Relaxed structures: Fr2Pd2Br3Cl3

In Fr2Pd2Br3Cl3, every Pd atom was replaced by Ni, Cu or Pt. Each began in the structure of Fr2Pd2Br3Cl3, and the atoms and the lattice relaxed within its symmetry.

Fr2Pd2Br3Cl3 (R-3m), relaxed in r2SCAN (VASP):
{"group": "R-3m", "cell": {"a": 7.329, "c": 17.93}, "sites": [["Br", "9d", 0, 0.5, 0.5], ["Cl", "9e", 0, 0.5, 0], ["Fr", "3a", 0, 0, 0], ["Fr", "3b", 0, 0, 0.5], ["Pd", "6c", 0, 0, 0.2535]]}

Fr2Pd2Br3Cl3 (R-3m), relaxed in PBEsol (VASP):
{"group": "R-3m", "cell": {"a": 7.211, "c": 17.652}, "sites": [["Br", "9d", 0, 0.5, 0.5], ["Cl", "9e", 0, 0.5, 0], ["Fr", "3a", 0, 0, 0], ["Fr", "3b", 0, 0, 0.5], ["Pd", "6c", 0, 0, 0.2541]]}

Fr2Ni2Br3Cl3 (R-3m), spin-polarized, relaxed in PBEsol (VASP) (doubtful):
{"group": "R-3m", "cell": {"a": 7.014, "c": 17.191}, "sites": [["Br", "9d", 0, 0.5, 0.5], ["Cl", "9e", 0, 0.5, 0], ["Fr", "3a", 0, 0, 0], ["Fr", "3b", 0, 0, 0.5], ["Ni", "6c", 0, 0, 0.2555]]}

Fr2Cu2Br3Cl3 (R-3m), relaxed in PBEsol (VASP):
{"group": "R-3m", "cell": {"a": 7.109, "c": 17.519}, "sites": [["Br", "9d", 0, 0.5, 0.5], ["Cl", "9e", 0, 0.5, 0], ["Cu", "6c", 0, 0, 0.2565], ["Fr", "3a", 0, 0, 0], ["Fr", "3b", 0, 0, 0.5]]}

Fr2Pt2Br3Cl3 (R-3m), relaxed in PBEsol (VASP):
{"group": "R-3m", "cell": {"a": 7.22, "c": 17.67}, "sites": [["Br", "9d", 0, 0.5, 0.5], ["Cl", "9e", 0, 0.5, 0], ["Fr", "3a", 0, 0, 0], ["Fr", "3b", 0, 0, 0.5], ["Pt", "6c", 0, 0, 0.2544]]}

Fr2Ni2Br3Cl3 (R-3m), held on the lattice of Fr2Pd2Br3Cl3, spin-polarized, relaxed in r2SCAN (VASP):
{"group": "R-3m", "cell": {"a": 7.328, "c": 17.93}, "sites": [["Br", "9d", 0, 0.5, 0.5], ["Cl", "9e", 0, 0.5, 0], ["Fr", "3a", 0, 0, 0], ["Fr", "3b", 0, 0, 0.5], ["Ni", "6c", 0, 0, 0.256]]}

Fr2Ni2Br3Cl3 (R-3m), held on the lattice of Fr2Pd2Br3Cl3, spin-polarized, relaxed in PBEsol (VASP) (doubtful):
{"group": "R-3m", "cell": {"a": 7.211, "c": 17.651}, "sites": [["Br", "9d", 0, 0.5, 0.5], ["Cl", "9e", 0, 0.5, 0], ["Fr", "3a", 0, 0, 0], ["Fr", "3b", 0, 0, 0.5], ["Ni", "6c", 0, 0, 0.2553]]}
